Relaxed structures from a DFT study of the Σ5 (310)[001] symmetric tilt grain boundary in fluorite CoSi2

They can include metastable forms and reference structures, such as a clean host or a free molecule. Learned potentials proposed many of the starting structures, and made any amorphous part.

One form of the boundary (62 Co and 124 Si atoms), relaxed in r2SCAN:
186
Lattice="10.6311 0 0 0 8.4046 0 0 0 26.5074" pbc="T T T"
Si 0.013 0.735 0.836
Si 2.656 0.745 0.838
Si 5.323 0.748 0.842
Si 7.952 0.738 0.841
Co 1.333 4.984 0.795
Co 6.638 5.007 0.762
Co 9.297 2.44 1.614
Co 3.991 2.499 1.584
Si 2.681 6.641 1.7
Si 5.298 6.645 1.702
Si 7.972 6.64 1.656
Si 10.623 6.638 1.655
Si 7.98 4.139 2.402
Si 10.614 4.127 2.418
Si 2.671 4.157 2.449
Si 5.312 4.166 2.435
Co 1.333 8.276 2.574
Co 6.639 8.277 2.586
Si 2.643 1.635 3.232
Si 5.331 1.638 3.235
Si 7.994 1.595 3.296
Si 10.611 1.596 3.292
Co 9.301 5.808 3.398
Co 3.988 5.856 3.475
Co 1.304 3.289 4.081
Co 6.671 3.293 4.074
Si 7.982 7.479 4.193
Si 10.625 7.479 4.189
Si 2.617 7.554 4.462
Si 5.356 7.553 4.466
Co 3.987 0.982 4.885
Si 2.611 4.938 4.941
Si 5.365 4.938 4.94
Si 0.044 4.966 4.931
Si 7.929 4.967 4.931
Co 9.304 0.825 5.141
Si 2.533 2.389 5.82
Si 5.442 2.392 5.816
Si 0.019 2.568 5.796
Si 7.956 2.571 5.792
Co 1.329 6.269 6.349
Si 0.505 0.073 6.409
Si 7.473 0.076 6.411
Co 6.646 6.272 6.351
Co 2.64 0.221 6.747
Co 5.337 0.225 6.745
Si 2.631 4.445 7.315
Si 5.343 4.447 7.314
Si 0.064 4.469 7.357
Si 7.912 4.471 7.355
Co 9.305 0.14 7.597
Co 1.341 2.556 7.857
Co 6.635 2.563 7.855
Si 2.606 6.884 8.207
Si 5.368 6.888 8.208
Si 7.989 6.864 8.305
Si 10.617 6.862 8.304
Si 2.608 0.916 8.947
Si 5.371 0.917 8.946
Co 3.987 5.182 8.925
Co 9.304 5.1 8.958
Si 0.058 0.956 9.143
Si 7.919 0.956 9.141
Si 5.33 3.436 9.748
Si 0.026 3.425 9.788
Si 2.644 3.436 9.75
Si 7.952 3.425 9.787
Co 1.345 7.638 9.974
Co 6.63 7.642 9.975
Co 3.989 1.753 10.544
Co 9.303 1.811 10.722
Si 2.687 5.96 10.706
Si 5.289 5.961 10.7
Si 7.991 5.951 10.719
Si 10.615 5.95 10.724
Co 1.345 4.254 11.457
Co 6.63 4.254 11.452
Si 2.687 0.105 11.56
Si 5.292 0.106 11.569
Si 7.989 0.109 11.594
Si 10.615 0.108 11.587
Si 2.683 2.586 12.311
Si 5.298 2.583 12.312
Si 0.017 2.614 12.387
Si 7.953 2.608 12.388
Co 3.989 6.818 12.402
Co 9.301 6.812 12.4
Co 1.347 0.937 13.239
Co 6.628 0.942 13.248
Si 0.011 5.103 13.184
Si 2.657 5.1 13.179
Si 5.305 5.09 13.166
Si 7.976 5.093 13.171
Co 3.994 3.398 14.016
Co 9.298 3.42 14.049
Si 2.679 7.666 14.095
Si 5.308 7.657 14.096
Si 7.976 7.659 14.091
Si 10.618 7.669 14.09
Co 6.64 5.906 14.837
Si 0.009 1.767 14.909
Si 2.659 1.765 14.91
Co 1.334 5.965 14.868
Si 5.333 1.76 14.955
Si 7.95 1.763 14.953
Si 5.319 4.239 15.689
Si 7.96 4.247 15.703
Si 0.018 4.277 15.671
Si 2.651 4.266 15.656
Co 3.992 0.128 15.84
Co 9.298 0.128 15.828
Si 0.02 6.809 16.546
Si 2.637 6.81 16.55
Si 5.3 6.767 16.488
Si 7.988 6.77 16.486
Co 6.643 2.549 16.729
Co 1.33 2.597 16.651
Co 3.96 5.112 17.327
Co 9.327 5.116 17.335
Si 0.006 0.926 17.442
Si 2.649 0.926 17.447
Si 5.275 0.852 17.72
Si 8.014 0.85 17.716
Co 6.644 7.422 18.138
Si 2.702 3.438 18.184
Si 10.587 3.438 18.185
Si 5.266 3.466 18.194
Si 8.02 3.467 18.195
Co 1.328 7.579 18.395
Si 2.675 5.834 19.045
Si 10.613 5.837 19.049
Si 5.189 6.013 19.069
Si 8.098 6.016 19.073
Co 3.985 2.132 19.605
Co 9.302 2.135 19.603
Si 3.158 8.328 19.665
Si 10.126 8.331 19.663
Co 5.294 8.18 19.999
Co 7.991 8.184 20.001
Si 2.719 3.933 20.609
Si 10.567 3.936 20.611
Si 5.288 3.957 20.568
Si 8 3.96 20.569
Co 1.326 8.265 20.851
Co 3.996 5.842 21.109
Co 9.29 5.848 21.11
Si 5.263 1.517 21.461
Si 8.025 1.521 21.461
Si 0.014 1.543 21.558
Si 2.642 1.541 21.558
Co 6.644 3.223 22.178
Co 1.327 3.304 22.211
Si 5.26 7.488 22.199
Si 8.023 7.489 22.201
Si 2.712 7.449 22.395
Si 10.574 7.448 22.397
Si 2.679 4.979 23.041
Si 5.301 4.968 23.002
Si 7.987 4.968 23.004
Si 10.606 4.979 23.042
Co 4.001 0.763 23.229
Co 9.287 0.766 23.228
Co 6.642 6.651 23.798
Si 5.342 2.443 23.954
Si 7.944 2.445 23.96
Si 0.016 2.454 23.978
Si 2.64 2.453 23.973
Co 1.328 6.593 23.976
Co 4.001 4.15 24.706
Co 9.286 4.151 24.711
Si 0.016 8.297 24.84
Si 2.642 8.295 24.847
Si 5.339 8.299 24.823
Si 7.944 8.3 24.814
Si 2.678 5.797 25.642
Si 5.333 5.822 25.566
Si 7.948 5.818 25.565
Si 10.614 5.791 25.641
Co 1.33 1.592 25.653
Co 6.642 1.587 25.655
Si 2.655 3.311 26.425
Si 5.326 3.315 26.42
Si 7.974 3.304 26.433
Si 10.62 3.302 26.438
Co 4.003 7.463 26.502
Co 9.284 7.468 26.492

One form of the boundary (62 Co and 124 Si atoms), relaxed in r2SCAN:
186
Lattice="10.6311 0 0 0 8.4046 0 0 0 26.5554" pbc="T T T"
Co 9.246 5.182 0.047
Si 2.616 0.919 0.144
Si 5.275 0.915 0.146
Si 7.907 0.945 0.096
Si 10.592 0.945 0.088
Co 3.948 5.187 0.057
Co 1.286 2.649 0.901
Co 6.581 2.661 0.894
Si 2.611 6.848 0.92
Si 10.584 6.855 0.905
Si 5.288 6.817 0.989
Si 7.91 6.82 0.983
Si 5.266 4.336 1.745
Si 7.912 4.344 1.718
Si 2.593 4.352 1.729
Si 10.603 4.354 1.712
Co 9.25 0.113 1.775
Co 3.953 0.072 1.867
Si 7.909 1.796 2.533
Si 2.585 1.777 2.591
Si 5.275 1.807 2.59
Si 10.611 1.787 2.587
Co 1.281 6.04 2.606
Co 6.591 5.968 2.748
Co 9.26 3.492 3.339
Co 3.915 3.474 3.356
Si 2.647 7.635 3.54
Si 7.914 7.723 3.462
Si 10.56 7.692 3.455
Si 5.26 7.657 3.561
Si 10.542 5.222 4.228
Co 6.591 1.04 4.344
Si 2.599 5.168 4.252
Si 8.016 5.193 4.315
Co 1.298 0.916 4.351
Si 5.198 5.131 4.354
Si 2.597 2.65 5.037
Si 8.063 2.612 4.955
Si 10.585 2.676 5.036
Si 5.193 2.706 5.103
Co 9.207 6.987 5.272
Co 4.001 6.75 5.473
Co 1.211 4.315 5.824
Si 2.685 0.241 5.967
Si 5.279 0.252 5.986
Si 7.959 0.349 5.969
Si 10.551 0.294 5.994
Si 7.617 4.143 6.637
Co 5.268 4.413 6.587
Si 10.523 5.9 6.72
Si 3.11 4.194 6.94
Co 3.991 2.032 6.985
Co 9.161 2.28 7.005
Si 8.169 6.688 7.354
Si 5.259 6.587 7.493
Si 2.711 6.731 7.527
Co 1.381 5.04 8.228
Si 10.566 0.741 8.323
Si 2.732 0.708 8.389
Si 5.289 0.714 8.379
Si 8.037 0.716 8.354
Co 9.357 4.898 8.361
Co 6.816 5.176 8.368
Si 5.337 3.367 8.858
Si 0.068 3.194 9.029
Si 2.657 3.237 9.139
Si 7.964 3.227 9.106
Co 4.026 7.45 9.242
Co 9.32 7.416 9.194
Co 1.342 1.539 9.892
Co 6.659 1.578 9.88
Si 2.687 5.765 10.017
Si 0.103 5.805 10.051
Si 5.383 5.793 10.062
Si 7.996 5.804 10.152
Co 4.046 4.038 10.714
Co 9.36 4.052 10.766
Si 0.044 8.269 10.855
Si 2.7 8.307 10.9
Si 5.351 8.312 10.903
Si 8.004 8.302 10.856
Si 0.053 2.396 11.642
Si 2.692 2.395 11.642
Si 5.37 2.404 11.635
Si 8.001 2.403 11.637
Co 1.398 6.613 11.715
Co 6.68 6.656 11.765
Co 9.335 0.737 12.495
Si 0.043 4.903 12.491
Si 2.735 4.895 12.475
Si 5.354 4.9 12.475
Si 8.024 4.901 12.506
Co 4.031 0.771 12.563
Co 1.385 3.223 13.325
Co 6.683 3.218 13.335
Si 0.039 7.46 13.366
Si 2.724 7.46 13.374
Si 5.356 7.49 13.423
Si 8.015 7.486 13.422
Si 0.047 1.55 14.182
Si 8.02 1.556 14.198
Co 4.05 5.744 14.172
Co 9.345 5.756 14.179
Si 2.721 1.585 14.261
Si 5.343 1.587 14.267
Si 0.028 4.051 14.99
Si 2.719 4.06 14.996
Si 5.365 4.069 15.023
Si 8.038 4.052 15.006
Co 1.381 8.291 15.053
Co 6.678 8.333 15.144
Si 2.722 6.608 15.811
Co 9.35 2.365 15.884
Si 0.02 6.618 15.865
Si 5.356 6.598 15.867
Si 8.046 6.627 15.868
Co 4.04 2.437 16.026
Co 1.371 4.912 16.617
Co 6.716 4.931 16.634
Si 0.071 0.713 16.732
Si 2.717 0.682 16.74
Si 5.371 0.748 16.839
Si 7.984 0.769 16.817
Si 0.089 3.183 17.506
Si 8.033 3.237 17.53
Si 2.615 3.212 17.593
Si 5.433 3.274 17.632
Co 4.04 7.365 17.622
Co 9.333 7.488 17.629
Si 2.568 5.793 18.232
Si 0.046 5.728 18.314
Si 8.034 5.755 18.315
Si 5.438 5.698 18.38
Co 1.424 1.418 18.55
Co 6.63 1.655 18.751
Co 9.42 4.089 19.101
Si 2.672 8.056 19.247
Si 7.946 8.164 19.245
Si 0.08 8.111 19.272
Si 5.352 8.153 19.264
Co 5.363 3.992 19.865
Si 3.014 4.261 19.915
Si 0.108 2.504 19.998
Si 7.521 4.211 20.218
Co 1.47 6.125 20.283
Co 6.641 6.372 20.263
Si 2.462 1.716 20.632
Si 7.921 1.674 20.805
Si 5.372 1.817 20.771
Co 9.25 3.364 21.506
Co 3.815 3.228 21.646
Co 1.274 3.507 21.639
Si 0.065 7.663 21.6
Si 2.594 7.689 21.631
Si 5.342 7.69 21.656
Si 7.899 7.696 21.667
Si 5.295 5.037 22.136
Si 10.563 5.211 22.306
Si 2.667 5.177 22.384
Si 7.974 5.168 22.416
Co 1.311 0.989 22.472
Co 6.605 0.955 22.52
Co 3.972 6.826 23.157
Co 9.289 6.866 23.17
Si 5.248 2.611 23.34
Si 7.944 2.639 23.295
Si 10.528 2.6 23.328
Si 2.635 2.6 23.429
Co 1.271 4.352 24.044
Co 6.585 4.367 23.991
Si 2.627 0.103 24.134
Si 10.588 0.135 24.133
Si 5.28 0.092 24.181
Si 7.931 0.098 24.178
Si 2.63 6.001 24.915
Si 5.261 6.001 24.912
Si 7.939 6.009 24.92
Si 10.578 6.009 24.92
Co 3.951 1.748 25.043
Co 9.233 1.791 24.993
Si 2.607 3.504 25.784
Si 5.277 3.505 25.753
Si 7.896 3.51 25.753
Si 10.588 3.502 25.769
Co 6.601 7.633 25.84
Co 1.296 7.668 25.773

One form of the boundary (30 Co and 60 Si atoms), relaxed in r2SCAN:
90
Lattice="5.3155 0 0 0 8.4046 0 0 0 26.076" pbc="T T T"
Co 3.987 1.157 0.022
Si 0.011 5.354 0.059
Si 2.647 5.354 0.059
Si 2.668 2.832 0.877
Si 5.305 2.832 0.877
Co 1.329 7.056 0.872
Si 2.661 0.325 1.716
Si 5.312 0.325 1.716
Co 3.987 4.521 1.735
Co 1.329 2.007 2.569
Si 0.011 6.206 2.565
Si 2.646 6.206 2.565
Si 2.676 3.658 3.394
Si 5.298 3.658 3.394
Co 3.987 7.877 3.393
Si 2.664 1.151 4.225
Si 5.309 1.151 4.225
Co 1.329 5.351 4.258
Si 2.671 7.085 5.105
Si 5.302 7.085 5.105
Co 3.987 2.78 5.167
Si 2.702 4.579 5.806
Si 5.271 4.579 5.806
Co 1.329 0.341 5.864
Co 3.987 6.257 6.934
Si 2.735 2.299 7.075
Si 5.238 2.299 7.075
Co 1.329 0.703 8.066
Si 2.706 4.74 8.17
Si 5.267 4.74 8.17
Si 2.668 7.307 8.727
Si 5.306 7.307 8.727
Co 3.987 3.006 8.906
Co 1.329 5.582 9.665
Si 2.664 1.359 9.76
Si 5.309 1.359 9.76
Co 3.987 8.057 10.501
Si 2.659 3.887 10.599
Si 5.315 3.887 10.599
Co 1.329 2.214 11.419
Si 0.01 6.413 11.362
Si 2.648 6.413 11.362
Si 2.667 0.511 12.214
Si 5.306 0.511 12.214
Co 3.987 4.747 12.246
Si 2.668 3.05 13.097
Si 5.305 3.05 13.097
Co 1.329 7.248 13.06
Co 3.987 1.349 13.91
Si 0.01 5.572 13.915
Si 2.648 5.572 13.915
Co 1.329 3.884 14.773
Si 0.004 8.079 14.754
Si 2.654 8.079 14.754
Si 2.669 2.199 15.603
Si 5.304 2.199 15.603
Co 3.987 6.397 15.607
Co 1.329 0.528 16.43
Si 0.018 4.746 16.432
Si 2.64 4.746 16.432
Co 3.987 3.054 17.296
Si 0.007 7.254 17.263
Si 2.651 7.254 17.263
Si 0.014 1.32 18.143
Si 2.644 1.32 18.143
Co 1.329 5.625 18.205
Si 0.044 3.825 18.844
Si 2.614 3.825 18.844
Co 3.987 8.064 18.902
Co 1.329 2.148 19.972
Si 0.078 6.106 20.113
Si 2.58 6.106 20.113
Co 3.987 7.701 21.104
Si 0.048 3.665 21.208
Si 2.609 3.665 21.208
Si 0.01 1.098 21.765
Si 2.648 1.098 21.765
Co 1.329 5.399 21.944
Co 3.987 2.822 22.703
Si 0.006 7.046 22.798
Si 2.652 7.046 22.798
Co 1.329 0.347 23.539
Si 0.001 4.518 23.637
Si 2.657 4.518 23.637
Si 2.667 1.991 24.4
Si 5.306 1.991 24.4
Co 3.987 6.191 24.457
Co 1.329 3.658 25.284
Si 0.009 7.894 25.252
Si 2.649 7.894 25.252

One form of the boundary (30 Co and 60 Si atoms), relaxed in r2SCAN:
90
Lattice="5.3155 0 0 0 8.4046 0 0 0 25.8208" pbc="T T T"
Si 2.666 2.851 0.847
Si 5.307 2.851 0.847
Co 1.329 7.093 0.82
Si 2.668 0.339 1.672
Si 5.305 0.339 1.672
Co 3.987 4.567 1.659
Si 2.664 6.25 2.501
Si 5.309 6.25 2.501
Co 1.329 2.025 2.579
Si 2.671 3.729 3.312
Si 5.302 3.729 3.312
Co 3.987 7.909 3.408
Si 2.678 1.208 4.129
Si 5.295 1.208 4.129
Co 1.329 5.426 4.211
Co 3.987 2.824 5.057
Si 0.022 7.085 5.094
Si 2.636 7.085 5.094
Si 2.695 4.574 5.732
Si 5.279 4.574 5.732
Co 3.987 0.406 5.861
Co 3.987 6.277 6.845
Si 2.759 2.256 6.99
Si 5.214 2.256 6.99
Co 1.329 0.598 7.615
Si 2.705 4.743 8.072
Si 5.268 4.743 8.072
Si 2.66 7.271 8.565
Si 5.314 7.271 8.565
Co 3.987 3.022 8.784
Si 0.031 1.316 9.471
Si 2.627 1.316 9.471
Co 1.329 5.591 9.555
Co 3.987 8.062 10.287
Si 0.005 3.875 10.463
Si 2.653 3.875 10.463
Co 1.329 2.153 11.174
Si 2.667 6.413 11.221
Si 5.306 6.413 11.221
Si 2.669 0.49 12.015
Si 5.304 0.49 12.015
Co 3.987 4.735 12.109
Si 2.661 3.003 12.893
Si 5.313 3.003 12.893
Co 1.329 7.242 12.906
Co 3.987 1.312 13.73
Si 0.008 5.553 13.757
Si 2.65 5.553 13.757
Co 1.329 3.838 14.569
Si 0.01 8.065 14.583
Si 2.647 8.065 14.583
Si 0.007 2.154 15.411
Si 2.651 2.154 15.411
Co 3.987 6.38 15.49
Si 0.013 4.675 16.222
Si 2.644 4.675 16.222
Co 1.329 0.496 16.319
Si 0.02 7.197 17.039
Si 2.638 7.197 17.039
Co 3.987 2.979 17.121
Si 2.68 1.32 18.004
Si 5.294 1.32 18.004
Co 1.329 5.58 17.967
Si 0.037 3.83 18.643
Si 2.621 3.83 18.643
Co 1.329 7.999 18.771
Co 1.329 2.128 19.755
Si 0.101 6.148 19.9
Si 2.556 6.148 19.9
Co 3.987 7.807 20.526
Si 0.048 3.661 20.983
Si 2.61 3.661 20.983
Si 0.002 1.133 21.476
Si 2.656 1.133 21.476
Co 1.329 5.382 21.695
Si 2.689 7.089 22.381
Si 5.285 7.089 22.381
Co 3.987 2.813 22.466
Co 1.329 0.343 23.197
Si 2.663 4.53 23.373
Si 5.311 4.53 23.373
Si 0.01 1.992 24.131
Si 2.648 1.992 24.131
Co 3.987 6.252 24.085
Si 0.011 7.914 24.925
Si 2.646 7.914 24.925
Co 1.329 3.669 25.019
Co 3.987 1.163 25.817
Si 0.003 5.402 25.803
Si 2.655 5.402 25.803

One form of the boundary (30 Co and 60 Si atoms), relaxed in r2SCAN:
90
Lattice="5.3155 0 0 0 8.4046 0 0 0 25.5481" pbc="T T T"
Si 1.333 0.247 0.815
Si 3.983 0.247 0.815
Co 0 4.454 0.798
Si 1.324 6.148 1.633
Si 3.991 6.148 1.633
Co 2.658 1.919 1.68
Si 1.323 3.591 2.441
Si 3.993 3.591 2.441
Co 0 7.829 2.503
Co 2.658 5.292 3.322
Si 1.343 1.091 3.371
Si 3.973 1.091 3.371
Si 1.33 7.04 4.179
Si 3.986 7.04 4.179
Co 0 2.784 4.25
Si 1.238 4.56 4.827
Si 4.078 4.56 4.827
Co 2.658 0.254 5.111
Si 1.419 2.066 5.933
Si 3.897 2.066 5.933
Co 0 6.272 5.97
Co 0 0.451 6.702
Si 1.497 4.915 7.129
Si 3.819 4.915 7.129
Co 2.658 3.064 7.638
Si 1.397 7.361 7.663
Si 3.918 7.361 7.663
Si 1.278 1.426 8.47
Si 4.038 1.426 8.47
Co 0 5.696 8.532
Co 2.658 8.196 9.331
Si 1.326 3.935 9.413
Si 3.989 3.935 9.413
Co 0 2.269 10.167
Si 1.327 6.514 10.234
Si 3.988 6.514 10.234
Si 1.332 0.604 11.045
Si 3.984 0.604 11.045
Co 2.658 4.816 11.041
Si 1.329 3.114 11.889
Si 3.987 3.114 11.889
Co 0 7.337 11.906
Co 2.658 1.432 12.729
Si 1.33 5.649 12.736
Si 3.985 5.649 12.736
Co 0 3.951 13.572
Si 1.333 8.158 13.589
Si 3.983 8.158 13.589
Si 1.324 2.256 14.407
Si 3.991 2.256 14.407
Co 2.658 6.485 14.454
Si 1.323 4.814 15.215
Si 3.993 4.814 15.215
Co 0 0.575 15.277
Co 2.658 3.113 16.096
Si 1.343 7.313 16.145
Si 3.973 7.313 16.145
Si 1.33 1.365 16.953
Si 3.986 1.365 16.953
Co 0 5.621 17.024
Si 1.238 3.845 17.601
Si 4.078 3.845 17.601
Co 2.658 8.151 17.885
Co 0 2.132 18.744
Si 1.419 6.338 18.707
Si 3.897 6.338 18.707
Co 0 7.953 19.476
Si 1.497 3.489 19.903
Si 3.819 3.489 19.903
Si 1.397 1.044 20.437
Si 3.918 1.044 20.437
Co 2.658 5.341 20.412
Si 1.278 6.979 21.244
Si 4.038 6.979 21.244
Co 0 2.708 21.306
Co 2.658 0.209 22.105
Si 1.326 4.469 22.187
Si 3.989 4.469 22.187
Co 0 6.135 22.941
Si 1.327 1.891 23.008
Si 3.988 1.891 23.008
Co 2.658 3.589 23.815
Si 1.332 7.801 23.82
Si 3.984 7.801 23.82
Co 0 1.067 24.68
Si 1.329 5.291 24.663
Si 3.987 5.291 24.663
Si 1.33 2.755 25.51
Si 3.985 2.755 25.51
Co 2.658 6.973 25.503

The boundary's supercell (58 Co and 116 Si atoms), relaxed in r2SCAN:
174
Lattice="10.6311 0 0 0 8.4046 0 0 0 24.8159" pbc="T T T"
Si 6.635 6.873 0.023
Co 5.306 0.148 0.847
Co 10.627 0.143 0.822
Si 1.334 4.359 0.777
Si 9.284 4.355 0.799
Si 3.972 4.319 0.863
Si 6.647 4.334 0.87
Si 1.321 1.827 1.666
Si 3.973 1.815 1.71
Si 6.638 1.828 1.712
Si 9.288 1.832 1.665
Co 2.654 6.027 1.668
Co 7.975 6.042 1.675
Co 0.014 3.54 2.458
Si 1.332 7.709 2.468
Si 3.985 7.697 2.526
Si 6.622 7.696 2.541
Si 9.273 7.744 2.496
Co 5.316 3.516 2.574
Si 1.299 5.238 3.33
Si 9.355 5.253 3.31
Co 2.601 0.947 3.405
Co 7.959 0.973 3.417
Si 3.936 5.167 3.357
Si 6.704 5.168 3.355
Si 3.895 2.705 4.143
Si 9.312 2.668 4.091
Si 1.298 2.686 4.159
Co 0.002 7.05 4.203
Si 6.67 2.752 4.299
Co 5.313 6.786 4.276
Si 3.974 0.091 4.994
Si 6.601 0.096 5.024
Co 8.174 4.371 5.018
Co 2.552 4.357 5.094
Si 1.278 0.305 5.225
Si 9.276 0.289 5.218
Co 5.18 1.843 5.782
Si 6.693 5.874 5.832
Si 3.895 6.062 5.826
Si 1.373 6.222 5.755
Si 9.231 6.235 5.76
Co 10.551 2.12 5.944
Co 0.021 4.671 6.621
Co 6.588 3.622 6.877
Si 4.251 3.771 6.861
Si 3.384 1.259 7.035
Si 1.762 3.105 6.98
Si 8.827 3.255 7.03
Si 6.971 1.337 7.065
Co 2.609 7.564 7.128
Co 7.905 7.622 7.089
Si 10.566 1.446 8.02
Si 1.331 5.705 8.204
Si 6.693 5.72 8.212
Si 9.331 5.742 8.207
Si 3.906 5.906 8.232
Co 5.16 1.91 8.272
Co 2.797 4.002 8.89
Co 8 4.083 9.024
Si 1.393 8.175 9.026
Si 9.208 8.153 9.014
Si 3.996 8.378 9.038
Si 6.589 8.363 9.028
Si 1.372 2.407 9.836
Co 5.314 6.632 9.777
Si 6.652 2.44 9.933
Si 9.268 2.413 9.876
Co 0.022 6.559 9.866
Si 3.951 2.401 10.063
Co 2.629 0.683 10.73
Co 7.971 0.691 10.692
Si 1.395 4.878 10.672
Si 4.017 4.925 10.712
Si 6.643 4.935 10.723
Si 9.285 4.9 10.72
Co 0.03 3.22 11.494
Co 5.325 3.26 11.618
Si 1.327 7.402 11.569
Si 4.006 7.431 11.558
Si 6.63 7.424 11.55
Si 9.31 7.422 11.551
Si 1.323 1.535 12.398
Si 3.996 1.532 12.431
Si 6.645 1.544 12.397
Si 9.312 1.543 12.378
Co 2.685 5.742 12.377
Co 7.963 5.761 12.398
Si 1.347 4.049 13.207
Si 9.297 4.046 13.185
Co 0.005 8.262 13.23
Si 3.984 4.071 13.278
Si 6.659 4.085 13.271
Co 5.325 8.257 13.255
Co 2.656 2.363 14.083
Co 7.977 2.378 14.076
Si 1.343 6.573 14.073
Si 3.993 6.576 14.12
Si 6.658 6.589 14.118
Si 9.31 6.578 14.074
Si 1.358 0.661 14.904
Si 4.009 0.709 14.949
Si 6.646 0.708 14.934
Si 9.299 0.696 14.876
Co 10.618 4.865 14.866
Co 5.315 4.889 14.982
Si 1.276 3.152 15.718
Si 9.332 3.166 15.738
Si 3.927 3.236 15.763
Si 6.695 3.238 15.765
Co 2.672 7.432 15.825
Co 8.03 7.458 15.813
Si 1.319 5.737 16.499
Co 10.629 1.355 16.611
Si 6.736 5.699 16.551
Si 9.333 5.718 16.567
Co 5.318 1.618 16.684
Si 3.961 5.652 16.707
Co 2.457 4.034 17.426
Si 4.03 8.309 17.432
Si 6.657 8.314 17.402
Co 8.079 4.047 17.502
Si 1.355 8.116 17.626
Si 9.353 8.099 17.633
Si 1.4 2.17 18.168
Si 9.258 2.183 18.163
Si 6.736 2.343 18.233
Si 3.938 2.531 18.24
Co 5.451 6.561 18.19
Co 0.08 6.284 18.352
Co 10.61 3.734 19.029
Si 6.38 4.633 19.269
Co 4.043 4.783 19.285
Si 1.804 5.15 19.438
Si 8.87 5.3 19.388
Si 7.247 7.146 19.443
Co 2.727 0.782 19.497
Co 8.022 0.84 19.536
Si 3.66 7.067 19.473
Si 0.065 6.959 20.428
Si 6.725 2.499 20.64
Si 1.3 2.662 20.615
Si 3.938 2.685 20.62
Si 9.3 2.7 20.612
Co 5.472 6.495 20.68
Co 7.834 4.403 21.298
Si 4.042 0.042 21.436
Si 6.635 0.026 21.446
Si 9.238 0.23 21.434
Si 1.423 0.252 21.422
Co 2.631 4.322 21.432
Co 5.317 1.773 22.185
Si 9.259 5.997 22.244
Co 10.609 1.846 22.274
Si 1.363 5.992 22.284
Si 3.979 5.965 22.341
Si 6.68 6.003 22.471
Si 1.347 3.505 23.128
Si 3.988 3.47 23.131
Si 6.614 3.48 23.12
Si 9.236 3.527 23.08
Co 2.66 7.714 23.1
Co 8.002 7.722 23.138
Co 10.601 5.185 23.902
Si 1.321 0.983 23.959
Si 4.001 0.981 23.958
Si 6.626 0.973 23.966
Si 9.304 1.002 23.977
Co 5.306 5.145 24.026
Co 2.668 2.643 24.806
Co 7.946 2.663 24.785
Si 1.32 6.861 24.786
Si 3.986 6.86 24.805
Si 9.308 6.869 24.806
